Relaxed surfaces of K2CdO2 (Pbcn)

Miller indices refer to the conventional cell with roughly a = 10.1 Å, b = 6.2 Å, c = 6.0 Å. A slab's termination, or an adsorbate's site, needn't be the most stable one. Unless it was free, the lattice is the bulk crystal's, which may come from another functional.

A (100) slab (8 Cd, 16 K and 16 O atoms), relaxed in r2SCAN+rVV10:
40
Lattice="6.1282 0 0 0 6.1743 0 0 0 33.4616" pbc="T T F"
K 5.423 2.463 7.83
K 0.705 5.55 7.83
O 4.401 0.156 8.415
O 1.727 3.243 8.415
Cd 2.812 1.569 9.282
Cd 3.316 4.656 9.282
O 4.305 2.973 10.258
O 1.823 6.06 10.258
K 5.519 0.714 10.872
K 0.609 3.801 10.872
K 2.437 0.642 12.704
K 3.692 3.729 12.704
O 1.23 2.923 13.277
O 4.898 6.011 13.277
Cd 5.882 1.512 14.267
Cd 0.246 4.6 14.267
O 1.227 0.104 15.246
O 4.901 3.191 15.246
K 2.448 2.38 15.791
K 3.68 5.467 15.791
K 5.512 2.38 17.67
K 0.616 5.467 17.67
O 4.291 0.104 18.216
O 1.837 3.191 18.216
Cd 2.818 1.512 19.195
Cd 3.31 4.6 19.195
O 4.294 2.923 20.184
O 1.834 6.011 20.184
K 5.501 0.642 20.757
K 0.628 3.729 20.757
K 2.455 0.714 22.59
K 3.674 3.801 22.59
O 1.241 2.973 23.204
O 4.887 6.06 23.204
Cd 5.876 1.569 24.18
Cd 0.252 4.656 24.18
O 1.337 0.156 25.046
O 4.791 3.243 25.046
K 2.359 2.463 25.632
K 3.769 5.55 25.632

A (211) slab (16 Cd, 32 K and 32 O atoms), relaxed in r2SCAN+rVV10 with the first 32 atoms held:
80
Lattice="8.6992 0 0 0.0652 13.1688 0 0 0 28.4826" pbc="T T F"
Cd 7.844 4.912 11.924
K 3.499 6.875 12.019
O 1.025 5.974 12.21
O 0.866 12.433 12.352
O 5.805 5.688 12.535
O 7.566 9.641 12.539
O 7.342 2.932 12.682
O 5.646 12.147 12.678
O 3.646 9.355 12.865
O 3.423 2.645 13.007
K 0.949 1.745 13.199
Cd 5.303 3.708 13.293
Cd 5.685 10.06 13.557
K 3.173 12.072 13.595
K 8.72 7.699 13.914
K 6.585 0.889 14.172
K 2.179 4.858 14.311
K 0.11 11.216 14.568
K 5.657 6.843 14.888
Cd 3.144 8.856 14.925
Cd 3.461 2.039 15.19
K 7.816 4.002 15.284
O 5.342 3.101 15.475
O 5.183 9.56 15.618
O 1.423 2.815 15.801
O 3.183 6.768 15.805
O 2.96 0.058 15.947
O 1.264 9.274 15.943
O 7.963 6.482 16.13
O 7.805 12.941 16.273
K 5.331 12.04 16.464
Cd 0.921 0.835 16.558
K 2.696 10.54 8.026
K 1.029 4.211 8.061
K 5.89 12.773 8.387
K 7.752 9.595 8.733
Cd 3.283 1.592 8.808
O 5.257 2.067 8.938
Cd 3.614 7.636 8.876
O 5.085 9.047 8.85
K 5.427 4.658 9.281
O 2.914 5.732 9.315
O 1.54 8.583 9.27
O 1.334 1.953 9.391
O 3.308 12.587 9.408
O 8.034 12.043 9.577
O 7.986 5.265 9.711
Cd 0.91 6.667 10.034
K 7.586 2.184 10.061
Cd 1.266 12.957 10.178
K 4.453 10.681 10.752
K 2.287 3.863 11.026
K 6.497 7.704 11.003
K 4.693 1.007 11.434
K 1.337 9.781 11.609
Cd 7.544 11.758 11.683
Cd 1.285 7.157 16.8
K 7.493 9.134 16.873
K 4.071 4.74 17.049
K 6.477 1.883 17.456
K 2.333 11.211 17.479
K 4.377 8.235 17.731
Cd 7.564 5.959 18.304
K 1.178 3.563 18.421
Cd 7.92 12.248 18.449
O 0.779 0.482 18.771
O 0.796 6.872 18.906
O 7.43 3.794 19.092
O 5.522 6.328 19.075
O 5.85 0.014 19.168
K 3.338 1.089 19.201
O 7.29 10.332 19.213
O 3.507 3.68 19.544
O 3.744 9.868 19.632
Cd 5.216 11.28 19.606
Cd 5.482 4.155 19.675
K 1.078 9.32 19.75
K 2.94 6.142 20.096
K 7.736 1.536 20.421
K 6.133 8.375 20.456

A (021) slab (16 Cd, 32 K and 32 O atoms), relaxed in r2SCAN+rVV10 with the first 36 atoms held:
80
Lattice="9.8865 0 0 0 13.7856 0 0 0 26.1114" pbc="T T F"
K 3.407 0.331 11.166
Cd 0 1.272 11.219
K 1.536 7.224 11.166
Cd 4.943 8.165 11.219
O 3.957 6.227 11.35
O 0.986 13.12 11.35
K 3.407 3.647 11.43
K 1.536 10.539 11.43
K 6.479 1.884 11.937
K 8.351 8.777 11.937
O 8.9 6.197 12.017
O 5.93 13.089 12.017
Cd 0 4.258 12.147
Cd 4.943 11.151 12.147
K 6.479 5.2 12.201
K 8.351 12.092 12.201
O 8.9 2.341 12.842
O 5.93 9.233 12.842
O 3.957 1.828 13.269
O 0.986 8.721 13.269
K 3.407 5.862 13.911
K 1.536 12.755 13.911
Cd 0 6.803 13.964
Cd 4.943 13.696 13.964
O 0.986 4.865 14.095
O 3.957 11.758 14.095
K 1.536 2.285 14.175
K 3.407 9.177 14.175
K 8.351 0.522 14.682
K 6.479 7.415 14.682
O 5.93 4.835 14.761
O 8.9 11.727 14.761
Cd 4.943 2.896 14.892
K 8.351 3.838 14.945
Cd 0 9.789 14.892
K 6.479 10.73 14.945
O 3.858 4.584 7.998
O 1.085 11.476 7.998
K 1.46 1.215 8.343
K 3.483 8.108 8.343
Cd 4.522 2.69 8.524
Cd 0.421 9.583 8.524
K 1.547 5.085 8.561
K 3.397 11.978 8.561
O 4.057 0.705 8.707
O 0.886 7.598 8.707
K 8.253 3.064 9.122
K 6.577 9.957 9.122
O 8.804 0.634 9.366
Cd 5.124 5.572 9.427
K 8.421 6.679 9.43
O 6.026 7.527 9.366
Cd 9.706 12.465 9.427
K 6.408 13.572 9.43
O 5.941 3.601 10.065
O 8.889 10.494 10.065
O 0.875 3.223 10.381
O 4.069 10.116 10.381
O 5.818 0.946 15.73
O 9.012 7.839 15.73
O 0.997 0.568 16.047
O 3.946 7.461 16.047
O 3.861 3.535 16.746
K 1.465 4.382 16.682
Cd 4.762 5.489 16.684
O 1.083 10.428 16.746
K 3.478 11.275 16.682
Cd 0.181 12.382 16.684
K 3.31 1.104 16.99
K 1.633 7.997 16.99
O 9 3.464 17.404
O 5.83 10.356 17.404
Cd 9.465 1.478 17.587
K 8.34 5.976 17.551
Cd 5.364 8.371 17.587
K 6.49 12.869 17.551
K 6.403 2.954 17.769
K 8.427 9.847 17.769
O 6.028 6.478 18.114
O 8.802 13.371 18.114
